Relaxed structures from a DFT study of an O vacancy near the interface of amorphous HfO2 on amorphous InGaZn4O7

They can include metastable forms and reference structures, such as a clean host or a free molecule. Learned potentials proposed many of the starting structures, and made any amorphous part.

A reaction's end (Ga11H2Hf40In11O156Zn44, charge +2), relaxed in r2SCAN:
264
Lattice="11 0 0 0 11 0 0 0 26.5684" pbc="T T T"
O 4.414 8.627 0.112
O 10.966 7.122 0.541
O 2.975 6.486 0.645
In 1.505 2.52 0.859
O 6.797 8.994 0.915
O 9.749 9.502 0.885
Zn 7.333 7.126 1.094
Zn 0.195 10.788 1.058
O 6.19 5.556 1.315
Zn 5.902 1.823 1.444
Zn 2.883 8.386 1.402
O 5.186 0.003 1.515
O 1.322 4.487 1.491
O 1.88 9.968 1.556
In 8.02 10.542 1.555
Zn 4.427 6.001 1.945
O 10.878 1.586 2.027
Zn 3.354 0.072 2.176
Zn 10.189 7.924 2.169
O 7.806 1.464 2.29
O 2.646 1.867 2.5
Zn 5.566 9.204 2.494
O 5.399 3.263 2.615
O 8.905 4.134 2.678
Zn 6.932 4.381 2.702
Ga 9.311 2.37 2.756
O 8.44 7.247 2.771
O 4.3 7.822 2.827
Zn 1.488 5.185 3.244
O 3.462 5.459 3.638
O 7.092 9.987 3.597
Zn 0.991 1.832 3.718
O 0.12 6.52 3.651
In 3.739 3.226 3.769
O 10.249 9.183 3.961
O 4.054 10.553 4.021
In 9.063 5.699 4.117
Zn 8.191 8.607 4.344
Zn 5.835 0.243 4.43
O 9.939 1.873 4.509
O 1.722 3.521 4.475
Ga 3.722 7.132 4.51
O 7.1 4.889 4.644
O 2.231 8.343 4.602
Zn 10.074 10.945 4.731
Ga 0.432 7.96 4.766
O 1.311 0.313 5.092
O 5.048 2.052 5.06
Ga 2.767 10.042 5.162
Zn 6.359 3.378 5.48
O 8.28 7.207 5.665
O 5.06 7.414 5.738
O 10.029 4.937 5.871
Zn 1.015 4.649 5.955
Zn 9.537 3.046 6.088
Zn 6.53 6.158 6.103
O 8.989 10.55 6.297
O 2.284 6.024 6.406
O 6.056 10.875 6.466
Ga 1.236 1.355 6.635
O 0.11 7.913 6.571
Zn 4.693 1.324 6.804
O 7.761 2.468 6.823
Zn 5.365 9.019 6.778
O 5.329 4.502 6.882
O 3.331 9.562 6.888
O 0.404 2.933 6.965
Ga 7.692 0.577 7.05
In 9.462 6.551 7.308
Zn 10.303 9.544 7.339
O 2.885 1.197 7.459
Zn 3.691 5.272 7.473
Zn 1.966 7.583 7.595
O 0.376 0.157 7.766
O 7.57 5.607 8.003
In 6.558 3.715 8.439
O 6.369 8.418 8.425
Ga 2.634 10.467 8.447
O 5.243 2.05 8.554
Zn 0.571 3.834 8.737
O 10.62 5.51 8.742
O 9.518 8.353 8.73
O 7.68 0.362 8.927
O 3.548 6.861 8.87
O 1.581 8.991 8.921
O 2.529 4.1 8.956
Zn 3.328 2.349 9.232
Ga 0.281 0.861 9.47
Zn 4.578 8.386 9.475
In 7.892 9.351 9.641
O 4.174 10.28 9.606
Zn 5.728 0.58 9.664
In 6.668 6.512 9.663
O 10.491 2.474 9.793
O 2.051 0.785 9.91
O 5.33 4.888 10.069
Zn 8.594 1.621 10.223
In 0.029 8.904 10.339
O 7.352 3.129 10.416
In 3.252 5.479 10.448
O 10.104 10.799 10.35
Ga 10.226 5.902 10.463
O 8.387 6.147 10.895
O 5.919 8.017 10.945
O 4.077 2.062 11.107
O 0.508 7.048 11.113
H 6.123 9.744 11.234
O 6.481 10.665 11.265
Zn 5.564 3.363 11.397
O 8.85 8.872 11.459
In 3.298 10.933 11.541
Zn 8.355 4.304 11.65
O 10.369 4.494 11.677
Zn 10.743 2.6 11.812
O 1.559 9.727 11.93
O 2.199 4.562 12.078
O 3.654 6.74 12.176
Zn 2.054 7.891 12.216
H 4.309 9.316 12.236
Zn 9.327 10.602 12.223
O 9.023 1.553 12.255
Zn 2.66 2.684 12.275
Zn 8.247 7.409 12.56
Ga 5.04 7.879 12.674
O 1.035 1.709 12.896
Zn 0.501 5.436 13.049
O 5.121 4.023 13.19
Zn 6.19 10.949 13.236
O 4.251 0.468 13.41
O 6.51 7.018 13.447
O 8.189 4.124 13.557
Zn 3.458 5.109 13.565
Zn 0.973 10.772 13.69
O 9.53 6.642 13.847
O 1.349 7.092 13.81
O 10.148 9.925 13.848
O 6.607 1.751 13.872
Ga 8.351 2.304 13.896
Zn 6.473 5.075 14.009
O 2.981 2.903 14.256
O 7.113 9.619 14.265
Zn 10.704 8.09 14.368
O 10.92 4.203 14.575
O 4.479 8.265 14.61
Hf 4.855 2.296 14.739
O 2.134 9.671 14.882
Hf 1.13 2.625 14.964
Zn 4.015 10.246 14.971
O 9.39 1.517 15.185
Hf 9.277 5.222 15.315
O 3.082 5.687 15.388
Hf 8.734 10.313 15.38
Hf 2.531 7.65 15.454
Hf 6.509 7.843 15.533
O 0.982 0.797 15.557
O 7.271 5.886 15.624
O 5.103 3.793 16.037
O 4.72 0.771 16.104
O 8.438 8.34 16.091
O 8.191 3.722 16.199
O 0.64 7.888 16.186
O 7.52 0.493 16.498
O 10.241 9.951 16.62
O 1.862 3.284 16.727
O 5.815 9.163 16.942
Hf 1.29 10.26 16.888
O 5.36 6.63 16.968
O 9.791 6.003 17.077
O 2.928 8.831 17.147
Hf 3.37 4.652 17.151
Hf 8.729 2.059 17.255
Hf 6.631 4.739 17.393
Hf 10.097 7.986 17.506
Hf 5.864 0.118 17.697
O 1.949 0.701 18.055
O 10.256 3.509 18.056
O 2.943 6.295 18.243
Hf 4.474 7.965 18.188
O 10.196 1.014 18.266
O 7.268 2.933 18.35
Hf 0.918 2.313 18.497
O 4.898 4.325 18.489
O 7.699 5.858 18.725
O 0.356 9.351 18.666
O 8.729 8.702 18.893
O 7.548 0.387 18.962
O 4.777 9.908 18.985
O 2.331 3.856 19.128
O 5.109 1.527 19.2
Hf 9.587 5.125 19.174
O 0.199 6.762 19.209
Hf 9.373 10.624 19.579
O 5.632 7.433 19.816
Hf 4.2 3.274 20.085
Hf 1.809 5.699 20.066
Hf 7.665 7.706 20.29
Hf 7.234 2.043 20.35
O 8.669 3.677 20.401
Hf 1.116 8.861 20.423
O 0.661 2.035 20.494
Hf 4.381 0.019 20.567
O 2.747 7.588 20.574
O 2.417 10.379 20.566
O 10.97 4.684 20.73
O 9.013 1.162 20.837
O 8.986 6.424 20.93
O 5.899 3.466 21.1
O 10.892 10.403 21.055
O 3.357 1.724 21.179
O 3.533 4.997 21.17
O 8.366 9.543 21.267
O 6.191 0.544 21.418
Hf 10.048 2.778 21.567
Hf 4.695 7.412 21.665
Hf 1.603 0.784 21.858
O 4.716 9.477 21.887
O 10.967 8.012 22.038
O 6.715 8.012 22.147
O 1.4 5.963 22.298
Hf 10.205 5.926 22.479
O 5.733 5.912 22.622
O 7.828 2.554 22.65
Hf 6.606 10.059 22.714
Hf 9.901 9.896 22.849
O 10.852 1.185 22.949
O 1.708 3.242 22.933
Hf 6.535 4.102 22.979
O 1.637 9.74 22.981
Hf 2.926 4.678 23.127
O 10.293 3.975 23.207
O 3.564 7.317 23.347
O 8.265 5.511 23.436
Hf 1.534 7.724 23.466
O 8.294 10.913 23.543
O 4.611 3.509 23.627
O 2.401 1.009 23.78
O 8.847 8.288 23.769
Hf 7.115 7.106 24.093
O 5.727 0.62 24.227
Hf 0.528 2.492 24.509
O 10.95 6.74 24.461
O 6.066 8.917 24.493
Hf 7.758 1.53 24.643
O 10.792 9.694 24.733
O 2.447 5.703 24.839
Hf 4.076 1.909 24.863
Zn 9.134 4.169 24.906
O 7.185 3.596 24.967
Hf 1.856 10.453 24.987
O 9.546 2.116 25.107
O 5.609 6.129 25.242
O 2.154 8.437 25.283
Hf 3.92 7.174 25.452
O 2.393 2.944 25.581
Hf 9.861 8.116 25.638
O 10.977 4.131 25.747
O 3.668 0.049 25.778
O 8.193 7.029 25.904
O 0.835 0.892 26.055
Hf 5.568 10.207 26.055
O 7.303 0.397 26.294
Zn 5.921 4.42 26.264
O 5.114 2.628 26.395
Hf 1.108 5.644 26.415

A reaction's end (Ga11H2Hf40In11O156Zn44, charge +2), relaxed in r2SCAN:
264
Lattice="11 0 0 0 11 0 0 0 26.5684" pbc="T T T"
O 4.376 8.6 0.131
O 10.924 7.12 0.555
O 2.93 6.472 0.655
In 1.542 2.488 0.835
O 6.761 8.969 0.922
O 9.716 9.507 0.866
Zn 0.182 10.776 1.046
Zn 7.329 7.109 1.121
O 6.175 5.542 1.316
Zn 5.907 1.78 1.427
O 1.319 4.446 1.466
Zn 2.85 8.36 1.458
O 5.168 10.966 1.545
O 1.844 9.943 1.585
In 7.987 10.508 1.585
O 10.901 1.566 2.002
Zn 4.423 6.011 1.953
Zn 3.334 0.023 2.198
Zn 10.174 7.941 2.182
O 7.822 1.431 2.315
O 2.666 1.838 2.471
Zn 5.541 9.134 2.536
O 5.449 3.211 2.611
O 8.939 4.113 2.635
Ga 9.336 2.347 2.744
Zn 6.963 4.35 2.671
O 8.436 7.238 2.775
O 4.24 7.786 2.864
Zn 1.488 5.143 3.216
O 3.469 5.392 3.591
O 0.142 6.492 3.634
O 7.069 9.938 3.59
Zn 1.011 1.804 3.707
In 3.765 3.196 3.735
O 10.265 9.154 3.918
O 4.038 10.541 4.042
In 9.093 5.677 4.093
Zn 5.831 0.246 4.378
O 1.746 3.49 4.429
Zn 8.218 8.631 4.415
O 9.979 1.855 4.494
O 7.15 4.834 4.608
Ga 3.636 7.016 4.582
O 2.218 8.33 4.591
Zn 10.135 10.923 4.712
Ga 0.429 7.939 4.75
O 5.046 2.036 5.047
O 1.301 0.269 5.093
Ga 2.767 10.004 5.186
Zn 6.402 3.325 5.442
O 8.321 7.16 5.655
O 5.085 7.336 5.673
O 10.096 4.92 5.84
Zn 1.084 4.638 5.901
Zn 6.577 6.108 6.043
Zn 9.586 3.032 6.086
O 8.935 10.397 6.147
O 2.411 6.05 6.23
O 6.047 10.834 6.393
Ga 1.213 1.305 6.646
O 0.133 7.905 6.564
Zn 5.438 8.964 6.627
Zn 4.693 1.267 6.775
O 7.796 2.382 6.758
O 0.48 2.945 6.918
O 5.412 4.464 6.869
O 3.331 9.457 6.908
Ga 7.717 0.474 6.981
In 9.539 6.519 7.291
Zn 10.231 9.521 7.349
O 2.881 1.088 7.424
Zn 3.758 5.255 7.397
Zn 2.019 7.626 7.51
O 0.178 0.224 7.732
O 7.738 5.413 7.914
O 6.417 8.307 8.225
In 6.638 3.567 8.386
O 5.245 1.964 8.539
Ga 2.672 10.41 8.486
Zn 0.676 3.844 8.692
O 10.778 5.563 8.73
O 9.434 8.34 8.735
O 7.699 0.242 8.816
O 2.648 4.098 8.84
O 3.541 6.856 8.758
O 1.512 9.009 8.874
Zn 3.336 2.313 9.192
Zn 4.686 8.33 9.24
Ga 0.245 0.887 9.453
In 6.835 6.384 9.473
Zn 5.74 0.473 9.641
O 4.197 10.18 9.677
O 2.062 0.74 9.845
O 10.727 2.571 9.809
In 7.752 9.304 9.76
O 5.396 4.882 9.997
In 3.323 5.484 10.343
In 10.957 8.871 10.286
O 7.375 3.079 10.418
O 10.166 10.815 10.427
Ga 10.343 5.856 10.466
Zn 8.171 1.289 10.553
O 6.163 7.949 10.655
O 8.476 6.077 10.848
O 4.047 2.095 11.102
O 0.545 7.085 11.145
O 6.796 10.907 11.188
Zn 5.589 3.36 11.338
In 3.289 0.031 11.534
O 8.939 8.829 11.482
Zn 8.454 4.226 11.612
O 10.458 4.5 11.73
Zn 10.773 2.562 11.763
O 2.288 4.641 12.011
O 3.793 6.825 12.024
O 1.713 9.744 12.023
Zn 2.105 7.879 12.234
O 9.105 1.552 12.33
Zn 2.651 2.765 12.274
Ga 5.343 7.824 12.254
Zn 9.405 10.566 12.26
Zn 8.395 7.32 12.525
H 4.781 9.258 12.563
O 1.079 1.713 12.905
O 5.175 4.032 13.14
Zn 0.555 5.464 13.096
Zn 6.259 10.88 13.079
O 4.295 0.375 13.404
Zn 3.565 5.225 13.425
O 6.559 7.053 13.392
O 8.244 4.118 13.54
Zn 1.05 10.734 13.737
O 6.649 1.711 13.854
Ga 8.384 2.303 13.933
O 9.611 6.641 13.877
O 1.46 7.082 13.856
O 10.21 9.925 13.895
Zn 6.536 5.081 13.95
H 4.263 8.49 13.97
O 3.026 2.869 14.254
O 7.181 9.646 14.288
Zn 10.812 8.099 14.36
O 10.971 4.213 14.612
Hf 4.919 2.323 14.686
Hf 1.161 2.61 14.94
O 4.427 8.33 14.91
O 2.091 9.595 15.024
Zn 3.85 10.415 15.123
O 9.444 1.536 15.232
O 3.185 5.647 15.232
Hf 9.313 5.212 15.326
Hf 8.79 10.35 15.4
O 7.316 5.905 15.545
Hf 6.616 7.894 15.506
O 1.054 0.798 15.585
Hf 2.47 7.535 15.744
O 5.153 3.819 16.007
O 4.715 0.868 16.124
O 8.472 8.361 16.132
O 8.183 3.728 16.186
O 0.568 7.748 16.228
O 7.538 0.534 16.491
O 1.851 3.312 16.727
O 10.273 9.929 16.662
O 5.875 9.248 16.932
Hf 3.382 4.66 16.996
O 5.566 6.73 16.976
Hf 1.296 10.328 17.002
O 9.693 5.996 17.123
Hf 8.717 2.092 17.292
O 2.942 9.031 17.262
Hf 6.632 4.82 17.358
O 2.982 6.54 17.621
Hf 10.069 7.979 17.555
Hf 5.886 0.197 17.688
O 1.955 0.796 18.134
O 10.207 3.535 18.108
Hf 4.568 8.082 18.109
O 10.211 1.024 18.273
O 7.251 3.017 18.358
O 4.836 4.453 18.442
Hf 0.894 2.399 18.527
O 0.357 9.318 18.733
O 7.651 5.915 18.783
O 7.564 0.478 18.941
O 8.696 8.738 18.922
O 4.844 9.987 19.001
O 2.255 4.016 19.142
O 5.122 1.608 19.206
Hf 9.513 5.15 19.213
O 0.149 6.668 19.212
Hf 9.358 10.655 19.601
O 5.552 7.471 19.811
Hf 4.172 3.368 20.05
Hf 7.187 2.091 20.347
Hf 1.617 5.645 20.287
Hf 7.607 7.72 20.289
O 8.602 3.7 20.449
O 0.583 2.106 20.514
Hf 1.136 8.914 20.505
Hf 4.363 0.092 20.561
O 2.659 7.508 20.587
O 2.407 10.438 20.603
O 10.849 4.7 20.841
O 8.964 1.184 20.859
O 8.918 6.457 20.977
O 3.304 1.814 21.099
O 5.852 3.517 21.101
O 10.853 10.434 21.08
O 3.447 4.958 21.261
O 8.314 9.57 21.283
O 6.155 0.587 21.433
Hf 9.961 2.796 21.63
Hf 4.638 7.423 21.675
Hf 1.57 0.88 21.859
O 4.681 9.502 21.861
O 10.948 7.97 22.036
O 6.662 8.024 22.15
O 1.329 5.887 22.395
O 5.691 5.926 22.621
Hf 10.07 5.966 22.584
O 7.783 2.565 22.68
Hf 6.564 10.069 22.701
O 1.61 3.129 22.902
Hf 9.868 9.882 22.859
O 10.815 1.168 22.997
Hf 6.478 4.11 23.001
O 1.571 9.68 22.953
Hf 2.839 4.563 23.195
O 10.214 3.981 23.282
O 3.527 7.349 23.366
O 8.183 5.496 23.472
Hf 1.495 7.686 23.496
O 4.569 3.482 23.638
O 8.258 10.885 23.581
O 2.505 0.915 23.706
O 8.848 8.215 23.736
Hf 7.049 7.119 24.102
O 5.695 0.618 24.235
O 10.906 6.724 24.508
O 6.047 8.931 24.499
Hf 0.42 2.494 24.554
Hf 7.7 1.508 24.667
O 10.755 9.68 24.736
O 2.396 5.694 24.848
Hf 4.064 1.858 24.865
Hf 1.836 10.435 24.939
O 7.128 3.578 24.998
Zn 9.055 4.157 24.984
O 9.479 2.092 25.172
O 5.56 6.112 25.24
O 2.113 8.435 25.295
O 2.339 2.942 25.497
Hf 3.87 7.156 25.472
Hf 9.818 8.117 25.664
O 3.627 0.027 25.809
O 10.906 4.13 25.785
O 8.144 7.039 25.903
O 0.826 0.881 26.016
Hf 5.527 10.176 26.097
O 7.239 0.404 26.333
Zn 5.864 4.401 26.291
O 5.045 2.614 26.416
Hf 1.061 5.64 26.435

A reaction's end (Ga11H2Hf40In11O156Zn44, charge +2), relaxed in r2SCAN:
264
Lattice="11 0 0 0 11 0 0 0 26.5684" pbc="T T T"
O 4.381 8.598 0.13
O 10.914 7.127 0.564
O 2.928 6.482 0.656
In 1.509 2.522 0.834
O 6.75 8.982 0.941
O 9.708 9.515 0.88
Zn 7.313 7.123 1.129
Zn 0.163 10.796 1.053
O 6.154 5.558 1.317
Zn 5.879 1.803 1.457
O 1.3 4.477 1.478
Zn 2.851 8.376 1.453
O 1.845 9.965 1.54
O 5.155 10.985 1.532
In 7.977 10.526 1.591
O 10.869 1.594 2.003
Zn 4.405 6.024 1.976
Zn 3.317 0.058 2.183
Zn 10.151 7.949 2.195
O 7.798 1.462 2.289
O 2.635 1.869 2.474
Zn 5.521 9.165 2.543
O 5.4 3.251 2.614
Ga 9.302 2.377 2.748
O 8.897 4.143 2.667
Zn 6.923 4.379 2.695
O 8.408 7.265 2.793
O 4.228 7.81 2.883
Zn 1.46 5.179 3.228
O 3.441 5.429 3.62
O 7.043 9.977 3.598
Zn 0.977 1.841 3.703
O 0.104 6.518 3.658
In 3.727 3.223 3.756
O 10.231 9.184 3.935
O 4.004 10.571 4.031
In 9.042 5.713 4.124
Zn 5.793 0.243 4.423
O 1.707 3.525 4.447
Zn 8.184 8.672 4.437
O 9.941 1.886 4.499
O 7.093 4.881 4.63
Ga 3.61 7.061 4.604
O 2.181 8.364 4.598
Zn 10.095 10.955 4.722
Ga 0.392 7.967 4.774
O 1.27 0.308 5.082
O 5.023 2.056 5.054
Ga 2.733 10.043 5.179
Zn 6.361 3.362 5.466
O 8.253 7.206 5.685
O 5.027 7.385 5.748
Zn 1.026 4.689 5.916
O 10.029 4.963 5.875
Zn 9.539 3.065 6.09
Zn 6.518 6.145 6.086
O 8.87 10.438 6.142
O 2.352 6.101 6.254
O 5.995 10.846 6.442
Ga 1.173 1.354 6.627
O 0.072 7.939 6.584
Zn 4.666 1.313 6.79
O 7.749 2.434 6.773
Zn 5.348 8.986 6.776
O 0.431 2.986 6.921
O 5.346 4.502 6.875
O 3.279 9.512 6.911
Ga 7.668 0.523 6.998
In 9.445 6.572 7.334
Zn 10.161 9.558 7.346
O 2.84 1.149 7.41
Zn 3.708 5.324 7.413
Zn 1.967 7.678 7.528
O 0.115 0.268 7.693
O 7.603 5.555 8.005
In 6.58 3.67 8.418
O 5.206 2.036 8.544
O 6.305 8.381 8.451
Ga 2.618 10.474 8.474
Zn 0.596 3.881 8.698
O 10.7 5.598 8.738
O 7.66 0.296 8.829
O 2.568 4.166 8.837
O 3.483 6.93 8.805
O 9.366 8.402 8.751
O 1.462 9.075 8.87
Zn 3.285 2.391 9.149
Ga 0.146 0.935 9.408
Zn 4.572 8.385 9.484
Zn 5.697 0.541 9.644
In 6.717 6.496 9.643
O 4.118 10.286 9.691
O 1.963 0.833 9.801
O 10.601 2.607 9.79
In 7.7 9.374 9.841
O 5.32 4.927 10.028
In 10.914 8.912 10.279
O 7.326 3.126 10.438
In 3.244 5.531 10.355
O 10.1 10.853 10.41
Zn 8.166 1.347 10.54
Ga 10.29 5.894 10.476
O 8.431 6.118 10.884
O 5.956 8.004 10.969
O 3.975 2.181 11.066
O 0.505 7.122 11.132
O 6.766 10.96 11.181
Zn 5.545 3.4 11.348
In 3.133 0.195 11.504
O 8.922 8.858 11.505
Zn 8.41 4.26 11.637
Zn 10.738 2.583 11.748
O 10.413 4.52 11.718
H 4.634 9.36 11.746
O 2.211 4.673 12.006
O 1.656 9.78 11.973
O 3.695 6.831 12.071
O 9.086 1.56 12.344
Zn 2.593 2.824 12.263
Zn 2.04 7.923 12.252
Zn 9.42 10.592 12.28
H 4.353 9.514 12.435
Zn 8.418 7.346 12.559
Ga 5.221 7.647 12.685
O 1.066 1.708 12.855
Zn 0.504 5.466 13.1
Zn 6.337 10.949 13.081
O 5.152 4.027 13.155
O 4.33 0.396 13.32
Zn 3.515 5.173 13.421
O 6.7 6.902 13.44
O 8.263 4.107 13.565
Zn 1.07 10.703 13.729
O 6.664 1.74 13.9
O 9.648 6.619 13.897
O 1.445 7.06 13.851
O 10.235 9.903 13.888
Ga 8.41 2.302 13.97
Zn 6.545 4.976 14.043
O 3 2.863 14.232
O 7.236 9.639 14.223
Zn 10.824 8.084 14.404
O 4.638 8.255 14.45
O 10.966 4.176 14.598
Hf 4.884 2.267 14.684
Hf 1.149 2.574 14.937
O 2.197 9.553 14.918
Zn 4.054 10.199 14.93
O 9.488 1.52 15.246
O 3.209 5.621 15.223
Hf 9.336 5.192 15.346
Hf 8.819 10.314 15.396
O 1.098 0.737 15.524
Hf 6.625 7.85 15.485
O 7.352 5.865 15.615
Hf 2.57 7.542 15.628
O 5.145 3.768 16.01
O 4.722 0.771 16.058
O 8.506 8.349 16.112
O 8.207 3.691 16.195
O 0.688 7.773 16.236
O 7.558 0.497 16.479
O 10.338 9.911 16.632
O 1.847 3.281 16.712
O 5.553 6.703 16.931
O 5.861 9.217 16.862
Hf 1.383 10.276 16.931
Hf 3.379 4.649 17.001
O 9.774 5.991 17.122
O 3.059 9.016 17.134
Hf 8.725 2.055 17.298
Hf 6.642 4.774 17.369
Hf 10.147 7.973 17.539
Hf 5.878 0.163 17.647
O 3.007 6.535 17.607
O 1.961 0.758 18.093
O 10.223 3.511 18.11
Hf 4.582 8.03 18.089
O 10.213 1.002 18.279
O 7.251 2.984 18.357
O 4.836 4.439 18.443
Hf 0.903 2.357 18.519
O 0.466 9.281 18.676
O 7.678 5.879 18.754
O 7.564 0.457 18.928
O 8.767 8.707 18.92
O 4.871 9.947 18.974
O 2.264 3.991 19.128
O 5.109 1.579 19.173
Hf 9.539 5.136 19.205
O 0.181 6.674 19.236
Hf 9.351 10.647 19.602
O 5.589 7.446 19.803
Hf 4.176 3.336 20.044
Hf 7.195 2.073 20.342
Hf 1.639 5.62 20.289
Hf 7.634 7.717 20.287
O 8.618 3.68 20.434
Hf 4.373 0.059 20.531
O 0.602 2.073 20.508
Hf 1.142 8.873 20.473
O 2.686 7.487 20.575
O 2.42 10.397 20.596
O 10.867 4.681 20.834
O 8.969 1.168 20.86
O 8.927 6.436 20.971
O 3.315 1.775 21.097
O 5.856 3.493 21.093
O 10.863 10.398 21.054
O 3.456 4.93 21.256
O 8.316 9.557 21.269
O 6.157 0.57 21.415
Hf 9.979 2.781 21.621
Hf 4.656 7.408 21.663
O 4.694 9.483 21.844
Hf 1.583 0.838 21.855
O 10.958 7.958 22.039
O 6.678 8.011 22.149
O 1.342 5.882 22.392
O 5.7 5.911 22.613
Hf 10.082 5.957 22.585
O 7.791 2.556 22.669
Hf 6.567 10.061 22.697
O 1.623 3.135 22.895
Hf 9.887 9.87 22.856
O 10.822 1.153 22.977
Hf 6.487 4.097 22.997
O 1.564 9.689 22.97
Hf 2.855 4.561 23.197
O 10.227 3.972 23.272
O 3.54 7.347 23.358
O 8.196 5.49 23.475
Hf 1.508 7.683 23.493
O 4.58 3.472 23.635
O 8.268 10.876 23.561
O 2.472 0.928 23.728
O 8.861 8.209 23.733
Hf 7.059 7.112 24.1
O 5.703 0.613 24.225
Hf 0.447 2.48 24.537
O 10.916 6.723 24.514
O 6.051 8.924 24.494
Hf 7.713 1.494 24.659
O 10.748 9.69 24.747
O 2.405 5.697 24.848
Hf 4.068 1.857 24.87
O 7.139 3.569 24.994
Zn 9.074 4.133 24.976
Hf 1.833 10.433 24.964
O 9.495 2.085 25.15
O 5.566 6.106 25.233
O 2.115 8.428 25.295
O 2.355 2.945 25.503
Hf 3.88 7.155 25.469
Hf 9.818 8.122 25.67
O 3.637 0.021 25.798
O 10.932 4.117 25.782
O 8.136 7.06 25.911
O 0.826 0.891 26.028
Hf 5.536 10.175 26.094
O 7.262 0.376 26.311
Zn 5.875 4.402 26.291
O 5.061 2.61 26.413
Hf 1.06 5.656 26.431
